Relaxed crystal structures

GaHfF7 (Cmmm), relaxed in r2SCAN+rVV10:
{"group": "Cmmm", "cell": {"a": 3.664, "b": 9.155, "c": 6.424}, "sites": [["Ga", "2a", 0, 0, 0], ["Hf", "2d", 0, 0, 0.5], ["F", "2b", 0.5, 0, 0], ["F", "4j", 0, 0.3763, 0.5], ["F", "8n", 0, 0.1302, 0.2282]]}

GaHfF7 (P21), relaxed in r2SCAN+rVV10:
{"group": "P2_1", "cell": {"a": 5.454, "b": 5.321, "c": 7.611, "beta": 102.59}, "sites": [["Hf", "2a", 0.3367, 0.25, 0.3032], ["Ga", "2a", 0.1873, 0.245, 0.7726], ["F", "2a", 0.1377, 0.2212, 0.5226], ["F", "2a", 0.2121, 0.2354, 0.0206], ["F", "2a", 0.3956, 0.5285, 0.795], ["F", "2a", 0.4602, 0.0162, 0.8043], ["F", "2a", 0.8835, 0.435, 0.7452], ["F", "2a", -0.0217, 0.9595, 0.7636], ["F", "2a", 0.4408, 0.5535, 0.4866]]}

GaHfF7 (Cmme), relaxed in r2SCAN+rVV10:
{"group": "Cmme", "cell": {"a": 11.831, "b": 7.107, "c": 4.971}, "sites": [["Hf", "4a", 0.25, 0, 0], ["Ga", "4d", 0, 0, 0.5], ["F", "4g", 0, 0.25, 0.6206], ["F", "8n", 0.2974, 0.25, 0.2024], ["F", "16o", 0.1138, 0.0633, 0.2483]]}

GaHfF7 (P21/c), relaxed in r2SCAN+rVV10:
{"group": "P2_1/n", "cell": {"a": 10.301, "b": 5.241, "c": 8.345, "beta": 107.68}, "sites": [["Hf", "4e", 0.7647, 0.2442, 0.0704], ["Ga", "4e", 0.4606, 0.2564, 0.2304], ["F", "4e", 0.5589, 0.2586, 0.0758], ["F", "4e", 0.3624, 0.2788, 0.3844], ["F", "4e", 0.5516, 0.564, 0.3193], ["F", "4e", 0.588, 0.0458, 0.3788], ["F", "4e", 0.3243, 0.4607, 0.0809], ["F", "4e", 0.3517, 0.98, 0.1241], ["F", "4e", 0.7717, 0.4072, 0.2998]]}

GaHfF7 (Pmna), relaxed in r2SCAN+rVV10:
{"group": "Pmna", "cell": {"a": 7.087, "b": 11.931, "c": 4.924}, "sites": [["Ga", "4g", 0.25, 0.1123, 0.25], ["Hf", "4g", 0.25, 0.6382, 0.25], ["F", "4e", 0.3138, 0, 0], ["F", "8i", 0.3124, 0.2253, -0.0031], ["F", "4f", 0.1875, 0.5, 0], ["F", "4h", 0, 0.1087, 0.1215], ["F", "4h", 0, 0.4019, 0.5405], ["F", "4h", 0, 0.3173, 0.9611]]}

GaHfF7 (Pca21), relaxed in r2SCAN+rVV10:
{"group": "Pca2_1", "cell": {"a": 11.104, "b": 5.251, "c": 14.738}, "sites": [["Hf", "4a", 0.0717, 0.9943, 0.9028], ["Hf", "4a", 0.6783, 0.5053, 0.0969], ["Ga", "4a", 0.9297, 0.0068, 0.1345], ["Ga", "4a", 0.8196, 0.4948, 0.8653], ["F", "4a", 0.9393, 0.0099, 0.0077], ["F", "4a", 0.8115, 0.4955, 0.992], ["F", "4a", 0.9262, 0.0303, 0.2608], ["F", "4a", 0.8207, 0.4995, 0.7389], ["F", "4a", 0.0217, 0.3137, 0.1347], ["F", "4a", 0.73, 0.1874, 0.8667], ["F", "4a", 0.0638, 0.7968, 0.1426], ["F", "4a", 0.6837, 0.705, 0.8572], ["F", "4a", 0.7898, 0.2095, 0.1266], ["F", "4a", 0.959, 0.2863, 0.8685], ["F", "4a", 0.8196, 0.7319, 0.1389], ["F", "4a", 0.9288, 0.7691, 0.8633], ["F", "4a", 0.1561, 0.1559, 0.0148], ["F", "4a", 0.5938, 0.3443, 0.9851]]}

GaHfF7 (P-1), relaxed in r2SCAN+rVV10:
{"group": "P-1", "cell": {"a": 7.498, "b": 7.622, "c": 5.362, "alpha": 84.43, "beta": 44.95, "gamma": 79.29}, "sites": [["Hf", "2i", 0.1734, 0.8083, 0.0153], ["Ga", "2i", 0.3014, 0.2793, 0.9844], ["F", "2i", 0.8421, 0.0015, 0.3073], ["F", "2i", 0.3022, 0.0309, 0.0022], ["F", "2i", 0.0004, 0.3044, 0.0827], ["F", "2i", 0.3958, 0.7413, 0.129], ["F", "2i", 0.7144, 0.4766, 0.0372], ["F", "2i", 0.9091, 0.7171, 0.5217], ["F", "2i", 0.4862, 0.2517, 0.4985]]}

GaHfF7 (Fddd), relaxed in r2SCAN+rVV10:
{"group": "Fddd", "origin": 1, "cell": {"a": 9.647, "b": 11.812, "c": 15.338}, "sites": [["Hf", "16e", 0.1874, 0, 0], ["Ga", "16f", 0, 0.2851, 0], ["F", "16g", 0, 0, 0.0763], ["F", "32h", 0.133, 0.1682, 0.0013], ["F", "32h", 0.367, 0.1036, 0.0109], ["F", "32h", 0.2526, 0.9762, 0.1263]]}

AlHfF7 (P21/c), relaxed in r2SCAN+rVV10:
{"group": "P2_1/n", "cell": {"a": 10.082, "b": 5.151, "c": 8.248, "beta": 107.8}, "sites": [["Hf", "4e", 0.7637, 0.2436, 0.0687], ["Al", "4e", 0.4596, 0.2559, 0.2318], ["F", "4e", 0.5567, 0.2615, 0.0824], ["F", "4e", 0.3614, 0.2724, 0.3784], ["F", "4e", 0.5506, 0.5497, 0.3256], ["F", "4e", 0.585, 0.0489, 0.3749], ["F", "4e", 0.3288, 0.4577, 0.086], ["F", "4e", 0.3579, 0.9826, 0.1279], ["F", "4e", 0.7756, 0.3979, 0.3046]]}

AlHfF7 (P-1), relaxed in r2SCAN+rVV10:
{"group": "P-1", "cell": {"a": 7.408, "b": 7.49, "c": 5.286, "alpha": 84.29, "beta": 45.03, "gamma": 79.58}, "sites": [["Hf", "2i", 0.1777, 0.807, 0.0128], ["Al", "2i", 0.2963, 0.2802, 0.9874], ["F", "2i", 0.8418, 0.0021, 0.3117], ["F", "2i", 0.3035, 0.0374, -0.0033], ["F", "2i", 0.0133, 0.3053, 0.064], ["F", "2i", 0.4199, 0.742, 0.0987], ["F", "2i", 0.7207, 0.4818, 0.0241], ["F", "2i", 0.9163, 0.7193, 0.5319], ["F", "2i", 0.4882, 0.2597, 0.5114]]}

GaHfF7 (P21/c), relaxed in r2SCAN:
{"group": "P2_1/n", "cell": {"a": 10.322, "b": 5.282, "c": 8.39, "beta": 107.8}, "sites": [["Hf", "4e", 0.7646, 0.2447, 0.0706], ["Ga", "4e", 0.4602, 0.2556, 0.2309], ["F", "4e", 0.5593, 0.2589, 0.0779], ["F", "4e", 0.3601, 0.2733, 0.3818], ["F", "4e", 0.553, 0.5578, 0.3249], ["F", "4e", 0.5863, 0.0414, 0.3774], ["F", "4e", 0.3261, 0.4637, 0.0812], ["F", "4e", 0.3507, 0.9837, 0.12], ["F", "4e", 0.7713, 0.4112, 0.2971]]}
